Relaxed structures: Pm-3m TlBr(110) on P63/mmc MoTe2(0001)

6 cells of TlBr(110) on 12 of MoTe2(0001), with [1-10] along [1-210]; the film is strained by +3.6% and −4.8% in the plane and +1.4% along its normal. The learned potential PET-MAD placed the film on the substrate, for up to three pairs of terminations. DFT then relaxed up to 6 Å on each side of the interface, with the rest of the substrate held and the rest of the film rigid, and the same atoms of each slab alone.

The interface (42 Br, 48 Mo, 96 Te and 42 Tl atoms), relaxed in r2SCAN+rVV10:
228
Lattice="-5.3187 -9.2123 0 10.6375 -6.1415 0 0 0 60.48" pbc="T T F"
Te 1.768 -11.26 7.511
Te 5.314 -11.26 7.511
Te -3.551 -8.189 7.511
Te -0.005 -8.189 7.511
Te 3.541 -8.189 7.511
Te 7.087 -8.189 7.511
Te -1.778 -5.118 7.511
Te 1.768 -5.118 7.511
Te 5.314 -5.118 7.511
Te 8.86 -5.118 7.511
Te -0.005 -2.047 7.511
Te 3.541 -2.047 7.511
Mo 5.312 -13.306 9.301
Mo -0.007 -10.235 9.301
Mo 3.539 -10.235 9.301
Mo 7.085 -10.235 9.301
Mo -1.78 -7.164 9.301
Mo 1.766 -7.164 9.301
Mo 5.312 -7.164 9.301
Mo 8.858 -7.164 9.301
Mo -0.007 -4.094 9.301
Mo 3.539 -4.094 9.301
Mo 7.085 -4.094 9.301
Mo 1.766 -1.023 9.301
Te 1.767 -11.26 11.095
Te 5.313 -11.26 11.095
Te -3.552 -8.189 11.095
Te -0.006 -8.189 11.095
Te 3.54 -8.189 11.095
Te 7.086 -8.189 11.095
Te -1.779 -5.118 11.095
Te 1.767 -5.118 11.095
Te 5.313 -5.118 11.095
Te 8.859 -5.118 11.095
Te -0.006 -2.047 11.095
Te 3.54 -2.047 11.095
Te 5.319 -13.307 14.573
Te 0 -10.236 14.573
Te 3.546 -10.236 14.573
Te 7.092 -10.236 14.573
Te -1.773 -7.165 14.573
Te 1.773 -7.165 14.573
Te 5.319 -7.165 14.573
Te 8.865 -7.165 14.573
Te 0 -4.094 14.573
Te 3.546 -4.094 14.573
Te 7.092 -4.094 14.573
Te 1.773 -1.024 14.573
Mo 1.773 -11.26 16.368
Mo 5.319 -11.26 16.368
Mo -3.546 -8.189 16.368
Mo 0 -8.189 16.368
Mo 3.546 -8.189 16.368
Mo 7.092 -8.189 16.368
Mo -1.773 -5.118 16.368
Mo 1.773 -5.118 16.368
Mo 5.319 -5.118 16.368
Mo 8.865 -5.118 16.368
Mo 0 -2.047 16.368
Mo 3.546 -2.047 16.368
Te 5.319 -13.307 18.163
Te 0 -10.236 18.163
Te 3.546 -10.236 18.163
Te 7.092 -10.236 18.163
Te -1.773 -7.165 18.163
Te 1.773 -7.165 18.163
Te 5.319 -7.165 18.163
Te 8.865 -7.165 18.163
Te 0 -4.094 18.163
Te 3.546 -4.094 18.163
Te 7.092 -4.094 18.163
Te 1.773 -1.024 18.163
Te 1.773 -11.26 21.692
Te 5.319 -11.26 21.692
Te -3.546 -8.189 21.692
Te 0 -8.189 21.692
Te 3.546 -8.189 21.692
Te 7.092 -8.189 21.692
Te -1.773 -5.118 21.692
Te 1.773 -5.118 21.692
Te 5.319 -5.118 21.692
Te 8.865 -5.118 21.692
Te 0 -2.047 21.692
Te 3.546 -2.047 21.692
Mo 5.319 -13.307 23.488
Mo 0 -10.236 23.488
Mo 3.546 -10.236 23.488
Mo 7.092 -10.236 23.488
Mo -1.773 -7.165 23.488
Mo 1.773 -7.165 23.488
Mo 5.319 -7.165 23.488
Mo 8.865 -7.165 23.488
Mo 0 -4.094 23.488
Mo 3.546 -4.094 23.488
Mo 7.092 -4.094 23.488
Mo 1.773 -1.024 23.488
Te 1.773 -11.26 25.283
Te 5.319 -11.26 25.283
Te -3.546 -8.189 25.283
Te 0 -8.189 25.283
Te 3.546 -8.189 25.283
Te 7.092 -8.189 25.283
Te -1.773 -5.118 25.283
Te 1.773 -5.118 25.283
Te 5.319 -5.118 25.283
Te 8.865 -5.118 25.283
Te 0 -2.047 25.283
Te 3.546 -2.047 25.283
Te 1.792 -13.307 28.77
Te 5.334 -13.3 28.788
Te -3.552 -10.222 28.789
Te 0.01 -10.23 28.764
Te 3.56 -10.235 28.764
Te 7.105 -10.233 28.794
Te -1.765 -7.161 28.787
Te 1.773 -7.154 28.765
Te 5.336 -7.162 28.765
Te 8.874 -7.163 28.787
Te 0.007 -4.085 28.786
Te 3.557 -4.09 28.764
Mo 3.548 -8.178 30.543
Mo 3.558 -14.326 30.575
Mo -1.765 -11.254 30.553
Mo 1.784 -11.255 30.557
Mo 5.32 -11.253 30.58
Mo -3.534 -8.174 30.59
Mo 0.015 -8.191 30.57
Mo 7.098 -8.177 30.581
Mo -1.753 -5.12 30.583
Mo 1.79 -5.112 30.567
Mo 5.333 -5.115 30.559
Mo 0.001 -2.045 30.59
Te 0.008 -10.249 32.349
Te 3.541 -10.206 32.348
Te 3.571 -4.081 32.344
Te 1.781 -13.297 32.362
Te 5.32 -13.296 32.377
Te -3.533 -10.232 32.366
Te 7.101 -10.231 32.365
Te -1.74 -7.168 32.376
Te 1.79 -7.16 32.362
Te 5.302 -7.163 32.352
Te 8.866 -7.152 32.381
Te 0.025 -4.101 32.375
Tl 4.249 -14.542 35.821
Tl 3.383 -7.885 35.848
Br -3.315 -7.107 35.85
Tl -0.21 -5.824 35.819
Br -0.612 -2.496 35.842
Tl 0.684 -12.465 35.903
Br 3.783 -11.256 35.895
Br 0.312 -9.084 35.883
Br 6.483 -6.538 35.859
Br 2.871 -4.623 35.927
Tl -2.828 -10.434 35.96
Tl 6.899 -9.903 35.986
Br 2.468 -13.505 38.628
Tl 5.564 -12.246 38.643
Br -1.054 -11.459 38.633
Tl 2.04 -10.17 38.638
Br -4.617 -9.406 38.622
Br 5.119 -8.881 38.622
Tl -1.492 -8.113 38.645
Tl 8.251 -7.595 38.644
Br 1.594 -6.86 38.643
Tl 4.684 -5.576 38.638
Br -1.947 -4.809 38.621
Tl 1.143 -3.55 38.649
Tl 4.251 -14.528 41.479
Tl 0.705 -12.481 41.479
Br 3.808 -11.202 41.479
Tl -2.841 -10.434 41.479
Tl 6.91 -9.922 41.479
Br 0.262 -9.154 41.479
Tl 3.365 -7.875 41.479
Br -3.284 -7.107 41.479
Br 6.467 -6.595 41.479
Tl -0.181 -5.828 41.479
Br 2.921 -4.548 41.479
Br -0.624 -2.501 41.479
Br 2.478 -13.505 44.313
Tl 5.581 -12.225 44.313
Br -1.068 -11.458 44.313
Tl 2.035 -10.178 44.313
Br -4.614 -9.41 44.313
Br 5.138 -8.899 44.313
Tl -1.511 -8.131 44.313
Tl 8.24 -7.619 44.313
Br 1.592 -6.851 44.313
Tl 4.694 -5.572 44.313
Br -1.954 -4.804 44.313
Tl 1.149 -3.525 44.313
Tl 4.251 -14.528 47.148
Tl 0.705 -12.481 47.148
Br 3.808 -11.202 47.148
Tl -2.841 -10.434 47.148
Tl 6.91 -9.922 47.148
Br 0.262 -9.154 47.148
Tl 3.365 -7.875 47.148
Br -3.284 -7.107 47.148
Br 6.467 -6.595 47.148
Tl -0.181 -5.828 47.148
Br 2.921 -4.548 47.148
Br -0.624 -2.501 47.148
Br 2.472 -13.513 50.032
Tl 5.578 -12.237 50.046
Br -1.074 -11.466 50.032
Tl 2.032 -10.19 50.046
Br -4.619 -9.419 50.032
Br 5.131 -8.907 50.032
Tl -1.514 -8.143 50.046
Tl 8.238 -7.631 50.046
Br 1.586 -6.86 50.032
Tl 4.692 -5.584 50.046
Br -1.96 -4.813 50.032
Tl 1.146 -3.537 50.046
Tl 4.25 -14.529 52.897
Tl 0.704 -12.481 52.897
Br 3.801 -11.2 52.896
Tl -2.842 -10.434 52.897
Tl 6.909 -9.922 52.897
Br 0.255 -9.153 52.896
Tl 3.363 -7.875 52.897
Br -3.291 -7.106 52.896
Br 6.46 -6.594 52.896
Tl -0.182 -5.828 52.897
Br 2.914 -4.547 52.896
Br -0.631 -2.5 52.896

The strained slab of Pm-3m TlBr(110) alone (42 Br and 42 Tl atoms), relaxed in r2SCAN+rVV10:
84
Lattice="-5.3187 -9.2123 0 10.6375 -6.1415 0 0 0 30.24" pbc="T T F"
Br 3.765 -11.176 6.608
Br 0.221 -9.129 6.613
Br -3.327 -7.081 6.607
Br 6.424 -6.569 6.611
Br 2.876 -4.522 6.608
Br -0.664 -2.476 6.608
Tl 4.191 -14.481 6.694
Tl 0.637 -12.445 6.693
Tl -2.909 -10.402 6.695
Tl 6.846 -9.891 6.695
Tl 3.306 -7.837 6.693
Tl -0.243 -5.788 6.693
Br 2.493 -13.509 9.396
Tl 5.625 -12.248 9.399
Br -1.053 -11.467 9.397
Tl 2.075 -10.199 9.39
Br -4.6 -9.418 9.397
Br 5.154 -8.908 9.397
Tl -1.468 -8.155 9.387
Tl 8.282 -7.64 9.382
Br 1.606 -6.856 9.395
Tl 4.739 -5.597 9.396
Br -1.94 -4.809 9.398
Tl 1.19 -3.548 9.396
Tl 4.253 -14.527 12.287
Tl 0.708 -12.48 12.287
Br 3.81 -11.201 12.287
Tl -2.838 -10.433 12.287
Tl 6.913 -9.921 12.287
Br 0.264 -9.153 12.287
Tl 3.367 -7.874 12.287
Br -3.281 -7.106 12.287
Br 6.47 -6.595 12.287
Tl -0.179 -5.827 12.287
Br 2.924 -4.547 12.287
Br -0.622 -2.5 12.287
Br 2.481 -13.504 15.122
Tl 5.583 -12.224 15.122
Br -1.065 -11.457 15.122
Tl 2.037 -10.177 15.122
Br -4.611 -9.409 15.122
Br 5.14 -8.898 15.122
Tl -1.509 -8.13 15.122
Tl 8.242 -7.618 15.122
Br 1.594 -6.85 15.122
Tl 4.697 -5.571 15.122
Br -1.952 -4.803 15.122
Tl 1.151 -3.524 15.122
Tl 4.253 -14.527 17.957
Tl 0.708 -12.48 17.957
Br 3.81 -11.201 17.957
Tl -2.838 -10.433 17.957
Tl 6.913 -9.921 17.957
Br 0.264 -9.153 17.957
Tl 3.367 -7.874 17.957
Br -3.281 -7.106 17.957
Br 6.47 -6.595 17.957
Tl -0.179 -5.827 17.957
Br 2.924 -4.547 17.957
Br -0.622 -2.5 17.957
Br 2.475 -13.512 20.841
Br -1.071 -11.465 20.841
Br -4.617 -9.418 20.841
Br 5.134 -8.906 20.841
Br 1.588 -6.859 20.841
Br -1.958 -4.812 20.841
Tl 5.581 -12.237 20.855
Tl 2.035 -10.189 20.855
Tl -1.511 -8.142 20.855
Tl 8.24 -7.63 20.855
Tl 4.694 -5.583 20.855
Tl 1.148 -3.536 20.855
Tl 4.252 -14.528 23.706
Tl 0.706 -12.48 23.706
Br 3.803 -11.2 23.705
Tl -2.84 -10.433 23.706
Tl 6.912 -9.922 23.706
Br 0.257 -9.152 23.705
Tl 3.366 -7.874 23.706
Br -3.288 -7.105 23.705
Br 6.463 -6.593 23.705
Tl -0.18 -5.827 23.706
Br 2.917 -4.546 23.705
Br -0.629 -2.499 23.705
